Relaxed structures from a DFT study of Te on Si's site at the intrinsic stacking fault on (111) in SiC (F-43m)

They can include metastable forms, forms that only their symmetry keeps from distorting, and reference structures, such as a clean host or a free molecule. Many lattices were held, and may come from another functional. Learned potentials proposed many of the starting structures, and made any amorphous part.

A periodic cell with the fault and a point defect at one site (132 C, 131 Si and 1 Te atoms), relaxed in r2SCAN:
264
Lattice="9.2362 -5.3325 0 0 10.6651 0 0 0 27.6685" pbc="T T T"
C 7.696 -2.668 1.878
C 3.078 -0.002 1.879
C 6.157 -0.002 1.878
C 1.539 2.665 1.879
C 4.616 2.664 1.878
C 7.696 2.665 1.878
C -0.001 5.331 1.878
C 3.078 5.331 1.878
C 6.156 5.331 1.878
C 1.538 7.997 1.878
C 4.618 7.997 1.878
C -0.001 10.663 1.879
Si 4.617 -0.891 2.505
Si 7.697 -0.891 2.505
Si 0 1.777 2.505
Si 3.078 1.776 2.505
Si 6.156 1.777 2.504
Si 1.538 4.442 2.505
Si 4.618 4.442 2.504
Si 7.696 4.442 2.505
Si -0.001 7.109 2.504
Si 3.078 7.11 2.504
Si 6.157 7.108 2.504
Si 1.54 9.775 2.505
C 6.16 -3.555 4.387
C 1.541 -0.888 4.388
C 4.62 -0.889 4.388
C 7.699 -0.889 4.388
C 0.002 1.778 4.388
C 3.08 1.777 4.389
C 6.158 1.778 4.386
C 1.541 4.444 4.388
C 4.619 4.443 4.386
C 7.698 4.444 4.388
C 0.001 7.111 4.387
C 3.08 7.111 4.387
Si 7.701 -4.443 5.013
Si 3.081 -1.777 5.013
Si 6.16 -1.777 5.013
Si 1.54 0.889 5.014
Si 4.621 0.889 5.014
Si 7.697 0.889 5.011
Si 0.002 3.555 5.013
Si 3.081 3.556 5.013
Si 6.159 3.555 5.011
Si 1.542 6.223 5.013
Si 4.619 6.22 5.011
Si 0.003 8.89 5.013
C 7.704 -4.441 6.897
C 3.084 -1.775 6.899
C 6.162 -1.777 6.897
C 1.543 0.89 6.899
C 4.622 0.89 6.897
C 7.698 0.893 6.892
C 0.005 3.558 6.899
C 3.082 3.557 6.897
C 6.162 3.557 6.896
C 1.543 6.225 6.896
C 4.623 6.221 6.893
C 0.006 8.891 6.897
Si 4.625 -2.669 7.518
Si 7.702 -2.664 7.523
Si 0.005 0.003 7.522
Si 3.083 0.005 7.524
Si 6.162 0.001 7.518
Si 1.547 2.667 7.524
Si 4.62 2.667 7.52
Si 7.704 2.67 7.518
Si 0.001 5.34 7.516
Si 3.082 5.336 7.517
Si 6.165 5.337 7.517
Si 1.544 8.001 7.523
C 7.706 -2.66 9.41
C 0.008 0.005 9.412
C 3.086 0.006 9.412
C 6.162 0.003 9.405
C 9.234 0.012 9.397
C 1.548 2.67 9.411
C 4.627 2.671 9.406
C 7.708 2.674 9.401
C 3.083 5.336 9.403
C 6.171 5.34 9.399
C 1.548 8.004 9.411
C 4.627 7.992 9.4
Si 6.168 -3.553 10.028
Si 1.55 -0.886 10.033
Si 4.622 -0.9 10.015
Si 7.703 -0.882 10.032
Si 0.008 1.785 10.033
Si 3.091 1.785 10.032
Si 6.172 1.787 10.019
Si 7.703 4.448 10.031
Si 1.529 4.454 10.012
Si 4.636 4.453 10.016
Si 0.006 7.118 10.028
Si 3.087 7.112 10.032
C 6.173 -3.552 11.919
C 1.549 -0.882 11.926
C 4.625 -0.914 11.89
C 7.702 -0.882 11.923
C 0.009 1.782 11.925
C 3.107 1.797 11.949
C 6.185 1.788 11.897
C 7.707 4.45 11.923
C 1.517 4.465 11.883
C 4.645 4.464 11.891
C 0.01 7.123 11.919
C 3.087 7.112 11.924
Si 3.089 -1.776 12.542
Si 1.552 0.897 12.523
Si 4.68 0.853 12.487
Si 7.712 0.895 12.549
Si 0.007 3.563 12.54
Si 3.078 3.638 12.482
Si 6.162 3.558 12.532
Si 4.63 6.231 12.549
Si 7.707 -4.442 12.551
Si 6.17 -1.778 12.55
Si 1.545 6.232 12.551
Si 0.006 8.897 12.552
C 4.861 0.702 14.321
C 3.04 3.899 14.295
C 3.092 -1.768 14.448
C 1.503 0.868 14.435
C 7.746 0.894 14.448
C 6.146 3.55 14.438
C 0.015 3.564 14.447
C 4.65 6.269 14.448
C 7.713 -4.452 14.451
C 6.206 -1.815 14.45
C 9.235 3.576 14.452
C 1.524 6.289 14.45
Si 6.189 -3.559 15.087
Si 9.221 -3.539 15.098
Si 4.673 -0.964 15.075
Si 7.712 -0.886 15.078
Si 6.218 1.764 15.069
Te 3.23 1.869 15.138
Si 7.695 4.444 15.082
Si 1.504 4.533 15.067
Si 4.633 4.508 15.063
Si 0.007 7.143 15.087
Si 3.087 7.122 15.077
Si 1.545 9.756 15.099
C 9.231 -3.562 16.99
C 4.621 -0.899 16.976
C 7.696 -0.895 16.977
C 6.138 1.763 16.97
C 9.227 1.777 16.983
C 1.537 4.443 16.972
C 4.597 4.43 16.967
C 7.686 4.436 16.978
C 3.074 7.109 16.976
C 6.156 7.099 16.983
C 1.531 9.769 16.991
C 3.033 1.736 17.26
Si 6.161 -1.789 17.613
Si 9.233 -1.78 17.612
Si 7.69 0.879 17.609
Si 6.144 3.545 17.601
Si 9.222 3.546 17.617
Si 1.535 6.224 17.61
Si 4.609 6.216 17.607
Si 7.686 6.21 17.617
Si 3.077 8.881 17.613
Si 1.482 0.85 17.691
Si 4.636 0.851 17.679
Si 3.061 3.579 17.675
C 6.155 -1.785 19.498
C 9.232 -1.784 19.497
C 4.624 0.871 19.54
C 7.689 0.88 19.496
C 6.145 3.546 19.49
C 9.223 3.548 19.502
C 3.068 3.562 19.537
C 1.533 6.219 19.496
C 4.608 6.215 19.494
C 7.687 6.21 19.502
C 3.073 8.884 19.498
C 1.504 0.866 19.554
Si 7.692 -2.676 20.129
Si 3.067 -0.011 20.149
Si 6.162 -0.015 20.148
Si 9.231 -0.005 20.127
Si 1.525 2.657 20.148
Si 4.613 2.66 20.144
Si 7.686 2.657 20.127
Si 3.07 5.339 20.145
Si 6.146 5.325 20.127
Si 1.531 7.995 20.129
Si 4.613 7.993 20.127
Si 9.211 5.316 20.159
C 7.692 -2.674 22.013
C 3.071 -0.009 22.025
C 6.157 -0.011 22.025
C 9.231 -0.006 22.011
C 1.53 2.661 22.025
C 4.612 2.66 22.021
C 7.687 2.659 22.012
C 3.071 5.333 22.023
C 6.148 5.325 22.012
C 9.219 5.32 22.034
C 1.532 7.995 22.012
C 4.612 7.993 22.012
Si 4.613 -0.897 22.648
Si 7.695 -0.898 22.647
Si 3.072 1.771 22.648
Si 6.152 1.77 22.647
Si 9.229 1.772 22.64
Si 1.532 4.44 22.647
Si 4.611 4.439 22.647
Si 3.072 7.109 22.646
Si 6.151 7.103 22.64
Si 9.227 -3.563 22.65
Si 7.682 4.433 22.651
Si 1.53 9.769 22.65
C 9.23 -3.561 24.53
C 4.613 -0.895 24.528
C 7.694 -0.896 24.528
C 3.073 1.772 24.529
C 6.152 1.771 24.528
C 9.23 1.773 24.524
C 1.533 4.44 24.528
C 4.612 4.439 24.528
C 7.687 4.436 24.531
C 3.073 7.108 24.528
C 6.152 7.104 24.524
C 1.533 9.77 24.53
Si 6.154 -1.783 25.154
Si 9.232 -1.783 25.157
Si 1.533 0.883 25.157
Si 4.613 0.883 25.156
Si 7.692 0.883 25.154
Si 6.15 3.549 25.157
Si 9.229 3.55 25.156
Si 3.073 3.551 25.156
Si 1.534 6.217 25.154
Si 4.612 6.217 25.154
Si 7.691 6.215 25.156
Si 3.074 8.883 25.157
C 6.155 -1.782 27.036
C 9.234 -1.781 27.038
C 1.536 0.885 27.038
C 4.615 0.885 27.038
C 7.694 0.885 27.036
C 3.075 3.552 27.037
C 6.153 3.551 27.039
C 9.232 3.551 27.038
C 1.536 6.219 27.036
C 4.615 6.218 27.036
C 7.693 6.217 27.038
C 3.076 8.884 27.038
Si 7.694 -2.67 27.665
Si 3.076 -0.003 27.665
Si 6.155 -0.004 27.663
Si 9.234 -0.003 27.664
Si 1.537 2.663 27.665
Si 4.614 2.662 27.665
Si 7.694 2.662 27.665
Si 3.076 5.33 27.663
Si 6.154 5.329 27.665
Si 9.233 5.329 27.664
Si 1.536 7.996 27.665
Si 4.616 7.995 27.664

A periodic cell with the fault and a point defect at one site (132 C, 131 Si and 1 Te atoms), relaxed in r2SCAN:
264
Lattice="9.2362 -5.3325 0 0 10.6651 0 0 0 27.6685" pbc="T T T"
C 4.619 -2.667 1.877
C 7.698 -2.667 1.877
C 0.001 -0.001 1.876
C 3.079 0 1.877
C 6.159 -0.001 1.877
C 1.541 2.665 1.877
C 4.619 2.665 1.878
C 7.698 2.665 1.877
C 0.001 5.331 1.877
C 3.08 5.332 1.877
C 6.158 5.332 1.877
C 1.54 7.998 1.877
Si 1.54 -0.89 2.503
Si 4.618 -0.89 2.503
Si 7.698 -0.89 2.504
Si 0 1.776 2.503
Si 3.079 1.776 2.504
Si 6.158 1.777 2.504
Si 1.54 4.441 2.503
Si 4.619 4.442 2.504
Si 7.697 4.442 2.503
Si 0 7.108 2.503
Si 3.079 7.109 2.504
Si 6.158 7.109 2.503
C 9.234 -3.558 4.386
C 4.615 -0.89 4.385
C 7.695 -0.892 4.387
C 3.077 1.775 4.387
C 6.156 1.775 4.387
C 9.234 1.774 4.386
C 1.538 4.439 4.385
C 4.617 4.441 4.387
C 7.694 4.44 4.386
C 3.077 7.107 4.387
C 6.155 7.108 4.386
C 1.537 9.774 4.386
Si 6.153 -1.779 5.01
Si 9.234 -1.781 5.012
Si 1.536 0.885 5.012
Si 4.616 0.886 5.013
Si 7.694 0.885 5.013
Si 3.077 3.552 5.013
Si 6.155 3.552 5.014
Si 9.234 3.552 5.011
Si 1.537 6.216 5.01
Si 4.615 6.218 5.013
Si 7.694 6.218 5.011
Si 3.076 8.885 5.012
C 6.148 -1.779 6.892
C 9.231 -1.783 6.896
C 1.534 0.884 6.896
C 4.614 0.885 6.897
C 7.692 0.885 6.897
C 9.231 3.55 6.893
C 3.075 3.551 6.897
C 6.152 3.551 6.9
C 1.535 6.212 6.892
C 4.613 6.217 6.897
C 7.691 6.217 6.893
C 3.073 8.884 6.896
Si 7.685 -2.669 7.513
Si 3.074 -0.001 7.522
Si 6.152 -0.004 7.521
Si 9.23 -0.006 7.521
Si 1.537 2.661 7.522
Si 4.611 2.661 7.526
Si 7.694 2.662 7.522
Si 3.074 5.327 7.521
Si 6.154 5.33 7.522
Si 9.229 5.327 7.517
Si 1.532 7.987 7.514
Si 4.612 7.994 7.521
C 7.676 -2.667 9.391
C 3.071 -0.005 9.407
C 6.149 -0.003 9.409
C 9.226 -0.008 9.406
C 1.532 2.661 9.407
C 4.609 2.66 9.414
C 7.692 2.663 9.407
C 3.073 5.325 9.409
C 6.153 5.329 9.407
C 9.229 5.327 9.4
C 1.529 7.979 9.391
C 4.607 7.993 9.407
Si 9.212 -3.549 10.007
Si 4.608 -0.897 10.028
Si 7.687 -0.896 10.031
Si 3.066 1.769 10.038
Si 6.154 1.777 10.029
Si 9.228 1.769 10.03
Si 1.528 4.438 10.027
Si 4.617 4.44 10.029
Si 7.692 4.44 10.034
Si 3.069 7.104 10.031
Si 6.147 7.106 10.03
Si 1.534 9.751 10.007
C 9.193 -3.538 11.867
C 4.614 -0.9 11.916
C 7.685 -0.894 11.922
C 6.156 1.776 11.917
C 9.224 1.768 11.919
C 1.528 4.445 11.915
C 4.617 4.442 11.916
C 7.69 4.439 11.924
C 3.069 7.101 11.922
C 6.144 7.104 11.919
C 1.533 9.729 11.867
C 3.051 1.761 11.954
Si 6.152 -1.788 12.549
Si 9.228 -1.787 12.533
Si 1.431 0.826 12.478
Si 4.626 0.874 12.512
Si 3.07 3.569 12.511
Si 6.151 3.551 12.547
Si 1.528 6.221 12.549
Si 3.067 8.884 12.533
Si 7.692 0.879 12.55
Si 9.228 3.551 12.554
Si 4.608 6.222 12.55
Si 7.69 6.215 12.554
C 1.11 0.639 14.219
C 3.062 -1.767 14.44
C 6.158 -1.792 14.449
C 4.759 0.826 14.408
C 7.706 0.858 14.45
C 0.001 3.535 14.44
C 3.096 3.711 14.407
C 1.526 6.229 14.449
C 4.596 6.245 14.45
C 6.141 3.545 14.452
C 9.181 3.475 14.452
C 7.601 6.213 14.452
Si 9.144 -3.594 15.043
Si 1.46 9.714 15.043
Si 4.629 -0.93 15.087
Si 7.695 -0.907 15.08
Te 3.015 1.743 15.141
Si 9.219 1.743 15.088
Si 6.212 1.778 15.095
Si 7.681 4.435 15.073
Si 1.509 4.475 15.087
Si 4.646 4.492 15.095
Si 3.062 7.117 15.08
Si 6.12 7.113 15.088
C 6.162 -3.544 16.984
C 1.547 -0.868 16.958
C 4.626 -0.874 16.983
C 7.709 -0.89 16.978
C 0.022 1.773 16.958
C 6.182 1.78 16.988
C 1.557 4.443 16.982
C 7.701 4.446 16.973
C 4.632 4.464 16.988
C 0.012 7.108 16.984
C 3.084 7.12 16.978
C 3.155 1.821 17.253
Si 7.706 -4.443 17.601
Si 3.082 -1.766 17.603
Si 6.17 -1.772 17.614
Si 7.718 0.886 17.618
Si 0.012 3.551 17.603
Si 6.169 3.562 17.615
Si 1.551 6.229 17.614
Si 4.626 6.241 17.618
Si 0.006 8.895 17.601
Si 1.534 0.886 17.659
Si 4.687 0.883 17.686
Si 3.108 3.617 17.686
C 7.706 -4.441 19.491
C 3.085 -1.769 19.491
C 6.17 -1.772 19.5
C 1.543 0.89 19.527
C 4.651 0.88 19.548
C 7.71 0.889 19.502
C 0.011 3.556 19.491
C 3.088 3.588 19.548
C 6.165 3.559 19.498
C 1.55 6.229 19.499
C 4.625 6.232 19.502
C 0.007 8.894 19.491
Si 4.627 -2.656 20.128
Si 7.707 -2.665 20.125
Si 0.001 0.001 20.137
Si 3.092 0 20.143
Si 1.547 2.677 20.143
Si 4.631 2.673 20.146
Si 7.706 2.669 20.126
Si 0.013 5.335 20.128
Si 6.165 5.339 20.126
Si 1.546 8.007 20.124
Si 6.183 -0.005 20.155
Si 3.087 5.357 20.154
C 4.626 -2.658 22.012
C 7.706 -2.664 22.01
C 0.004 0.002 22.017
C 3.087 0.003 22.021
C 6.175 0 22.03
C 1.547 2.671 22.021
C 4.628 2.672 22.024
C 7.705 2.67 22.011
C 0.011 5.334 22.012
C 3.088 5.347 22.03
C 6.165 5.337 22.011
C 1.547 8.005 22.01
Si 6.165 -3.55 22.639
Si 1.545 -0.885 22.644
Si 4.628 -0.885 22.647
Si 7.711 -0.888 22.648
Si 0.007 1.78 22.644
Si 3.087 1.781 22.647
Si 6.168 1.78 22.648
Si 1.548 4.45 22.647
Si 7.702 4.446 22.643
Si 4.627 4.451 22.647
Si 0.008 7.113 22.639
Si 3.086 7.121 22.648
C 6.164 -3.552 24.523
C 1.545 -0.886 24.526
C 4.625 -0.886 24.529
C 7.707 -0.888 24.528
C 0.006 1.78 24.526
C 3.085 1.78 24.528
C 6.165 1.78 24.528
C 1.546 4.447 24.528
C 4.625 4.448 24.528
C 7.702 4.446 24.525
C 0.007 7.112 24.523
C 3.085 7.117 24.529
Si 7.702 -4.442 25.152
Si 3.084 -1.773 25.156
Si 6.165 -1.775 25.154
Si 1.545 0.891 25.153
Si 4.625 0.891 25.155
Si 7.704 0.89 25.153
Si 0.008 3.556 25.156
Si 3.085 3.558 25.155
Si 6.163 3.557 25.155
Si 1.546 6.225 25.154
Si 4.624 6.225 25.153
Si 0.005 8.89 25.152
C 7.7 -4.443 27.035
C 3.082 -1.776 27.037
C 6.162 -1.777 27.036
C 1.543 0.889 27.036
C 4.622 0.89 27.037
C 7.702 0.889 27.036
C 0.005 3.555 27.037
C 3.083 3.556 27.037
C 6.161 3.556 27.037
C 1.543 6.223 27.036
C 4.622 6.223 27.036
C 0.003 8.888 27.035
Si 4.622 -2.665 27.663
Si 7.7 -2.666 27.663
Si 0.003 0 27.662
Si 3.082 0.002 27.663
Si 6.161 0 27.663
Si 1.543 2.666 27.663
Si 4.622 2.667 27.664
Si 7.701 2.667 27.663
Si 0.004 5.333 27.663
Si 3.082 5.334 27.663
Si 6.161 5.334 27.663
Si 1.542 8 27.663

A periodic cell with the fault and a point defect at one site (132 C, 131 Si and 1 Te atoms), relaxed in r2SCAN:
264
Lattice="9.2362 -5.3325 0 0 10.6651 0 0 0 27.6685" pbc="T T T"
C 4.618 -2.666 1.878
C 7.697 -2.666 1.877
C -0.001 0 1.877
C 3.078 0.001 1.878
C 6.157 0 1.877
C 1.54 2.666 1.878
C 4.617 2.666 1.878
C 7.696 2.666 1.878
C 0 5.333 1.878
C 3.079 5.333 1.877
C 6.157 5.333 1.878
C 1.539 7.999 1.877
Si 6.159 -3.554 2.503
Si 9.235 -3.555 2.502
Si 4.618 -0.888 2.504
Si 7.696 -0.889 2.501
Si 3.08 1.778 2.504
Si 6.156 1.778 2.502
Si 1.54 4.444 2.504
Si 4.617 4.443 2.501
Si 7.697 4.444 2.504
Si 0.001 7.111 2.503
Si 3.077 7.111 2.501
Si 1.538 9.776 2.501
C 6.158 -3.554 4.388
C 1.539 -0.888 4.388
C 4.618 -0.888 4.388
C 7.697 -0.888 4.388
C 0 1.778 4.388
C 3.079 1.778 4.389
C 6.157 1.778 4.388
C 1.54 4.444 4.388
C 4.618 4.444 4.388
C 7.696 4.444 4.388
C 0 7.11 4.388
C 3.079 7.111 4.388
Si 7.697 -4.444 5.008
Si 3.079 -1.776 5.011
Si 6.156 -1.777 5.008
Si 1.54 0.889 5.011
Si 4.618 0.888 5.01
Si 7.697 0.89 5.01
Si 0.002 3.556 5.01
Si 3.078 3.556 5.009
Si 6.158 3.556 5.011
Si 9.235 3.556 5.008
Si 1.539 6.221 5.008
Si 4.619 6.222 5.01
C 7.698 -4.443 6.897
C 3.079 -1.776 6.9
C 6.157 -1.776 6.897
C 1.539 0.89 6.899
C 4.619 0.889 6.9
C 7.697 0.89 6.897
C 0.001 3.555 6.899
C 3.079 3.556 6.9
C 6.157 3.556 6.9
C 1.54 6.221 6.898
C 4.619 6.221 6.897
C 0.001 8.889 6.897
Si 7.696 -2.665 7.515
Si 0.001 0.001 7.515
Si 3.078 0.003 7.516
Si 6.16 0.001 7.516
Si 9.235 0.002 7.513
Si 1.541 2.666 7.515
Si 4.617 2.666 7.519
Si 7.699 2.666 7.514
Si 3.08 5.335 7.516
Si 6.158 5.335 7.514
Si 1.539 7.998 7.515
Si 4.618 7.997 7.514
C 7.693 -2.663 9.406
C 0 0.001 9.409
C 3.079 0.001 9.414
C 6.158 0.001 9.41
C 9.234 0.002 9.407
C 1.54 2.667 9.413
C 4.618 2.667 9.415
C 7.701 2.669 9.407
C 3.079 5.333 9.41
C 6.161 5.335 9.407
C 1.54 7.995 9.406
C 4.618 7.996 9.407
Si 6.159 -3.554 10.021
Si 9.229 -3.55 10.013
Si 4.619 -0.895 10.017
Si 7.698 -0.889 10.023
Si 3.079 1.778 10.021
Si 6.164 1.783 10.015
Si 1.534 4.448 10.017
Si 4.626 4.448 10.015
Si 7.697 4.445 10.025
Si 0.001 7.111 10.021
Si 3.079 7.112 10.023
Si 1.54 9.768 10.014
C 6.158 -3.554 11.919
C 9.222 -3.548 11.908
C 4.622 -0.9 11.912
C 7.697 -0.887 11.924
C 6.171 1.784 11.912
C 7.699 4.445 11.924
C 1.531 4.454 11.912
C 4.63 4.454 11.912
C 0.001 7.111 11.919
C 3.08 7.111 11.924
C 1.538 9.762 11.908
C 3.077 1.777 11.954
Si 3.08 -1.778 12.533
Si 6.164 -1.781 12.539
Si 1.5 0.866 12.481
Si 4.653 0.872 12.482
Si 7.704 0.887 12.541
Si -0.001 3.557 12.533
Si 3.081 3.595 12.482
Si 6.161 3.558 12.534
Si 9.232 3.552 12.539
Si 1.54 6.229 12.539
Si 4.619 6.229 12.541
Si 7.691 6.22 12.539
C 3.078 -1.768 14.446
C 6.175 -1.792 14.445
C 1.373 0.794 14.378
C 4.769 0.808 14.387
C 7.719 0.881 14.446
C 9.217 3.536 14.445
C 0.007 3.551 14.446
C 6.152 3.553 14.447
C 3.083 3.727 14.387
C 1.536 6.244 14.445
C 4.621 6.245 14.446
C 7.67 6.214 14.445
Si 6.156 -3.554 15.085
Si 9.163 -3.549 15.088
Si 4.646 -0.949 15.09
Si 7.699 -0.89 15.084
Te 3.071 1.774 15.086
Si 6.227 1.786 15.091
Si 7.694 4.442 15.083
Si 1.501 4.499 15.09
Si 4.659 4.5 15.091
Si 0.001 7.109 15.086
Si 3.078 7.115 15.084
Si 1.507 9.712 15.088
C 6.157 -3.554 16.977
C 1.537 -0.888 16.976
C 4.62 -0.887 16.977
C 7.699 -0.891 16.976
C 0 1.775 16.976
C 6.159 1.775 16.978
C 1.541 4.445 16.977
C 4.617 4.446 16.978
C 7.694 4.442 16.975
C 0.001 7.11 16.978
C 3.078 7.113 16.976
C 3.082 1.78 17.17
Si 6.164 -1.782 17.62
Si 9.235 -1.776 17.62
Si 7.706 0.884 17.62
Si 6.16 3.557 17.621
Si 9.227 3.551 17.619
Si 1.539 6.23 17.62
Si 4.618 6.232 17.621
Si 7.688 6.215 17.619
Si 3.079 8.886 17.62
Si 1.493 0.862 17.669
Si 4.666 0.861 17.67
Si 3.079 3.61 17.669
C 3.077 -1.776 19.495
C 6.158 -1.778 19.495
C 1.529 0.883 19.523
C 4.626 0.882 19.524
C 7.696 0.886 19.495
C 0 3.553 19.494
C 3.076 3.565 19.524
C 6.154 3.553 19.495
C 9.232 3.554 19.495
C 1.538 6.222 19.496
C 4.616 6.223 19.496
C 7.694 6.219 19.495
Si 4.617 -2.666 20.134
Si 7.697 -2.668 20.135
Si 3.076 -0.007 20.146
Si 6.169 -0.007 20.149
Si 9.235 -0.001 20.134
Si 1.532 2.668 20.146
Si 4.622 2.669 20.148
Si 7.694 2.662 20.134
Si 3.078 5.346 20.149
Si 6.153 5.332 20.133
Si 9.225 5.326 20.148
Si 1.537 8 20.135
C 4.617 -2.665 22.01
C 7.696 -2.667 22.01
C 3.078 -0.001 22.018
C 6.16 -0.003 22.019
C 1.537 2.666 22.018
C 4.617 2.666 22.018
C 7.695 2.665 22.01
C 0 5.332 22.01
C 3.078 5.337 22.019
C 6.155 5.332 22.01
C 9.231 5.33 22.018
C 1.538 8 22.01
Si 6.158 -3.554 22.645
Si 9.232 -3.557 22.648
Si 7.698 -0.892 22.648
Si 6.156 1.776 22.648
Si 4.616 4.444 22.649
Si 7.693 4.442 22.65
Si 0 7.111 22.645
Si 3.076 7.113 22.648
Si 1.535 9.774 22.648
Si 4.62 -0.89 22.651
Si 3.079 1.778 22.65
Si 1.539 4.446 22.65
C 6.156 -3.555 24.522
C 9.235 -3.555 24.525
C 4.617 -0.889 24.526
C 7.698 -0.89 24.525
C 3.077 1.777 24.526
C 6.157 1.777 24.526
C 9.235 1.777 24.522
C 1.538 4.444 24.526
C 4.617 4.444 24.526
C 7.694 4.443 24.525
C 3.078 7.112 24.525
C 1.538 9.776 24.526
Si 3.079 -1.776 25.158
Si 6.156 -1.778 25.154
Si 1.539 0.889 25.158
Si 4.616 0.887 25.155
Si 7.698 0.889 25.157
Si 0.001 3.555 25.158
Si 3.076 3.555 25.155
Si 6.157 3.555 25.158
Si 9.233 3.554 25.154
Si 1.537 6.221 25.154
Si 4.618 6.223 25.157
Si 7.694 6.22 25.154
C 7.696 -4.444 27.035
C 3.078 -1.777 27.036
C 6.157 -1.777 27.035
C 1.538 0.889 27.036
C 4.617 0.889 27.036
C 7.696 0.889 27.035
C 0 3.555 27.036
C 3.078 3.555 27.036
C 6.156 3.555 27.036
C 9.235 3.555 27.035
C 1.539 6.222 27.035
C 4.617 6.222 27.035
Si 4.617 -2.666 27.663
Si 7.697 -2.666 27.665
Si 0 0.001 27.664
Si 3.077 0 27.663
Si 6.158 0.001 27.664
Si 9.235 0 27.663
Si 1.538 2.665 27.663
Si 4.618 2.667 27.665
Si 7.695 2.665 27.663
Si 3.079 5.334 27.664
Si 6.155 5.333 27.663
Si 1.539 8 27.664
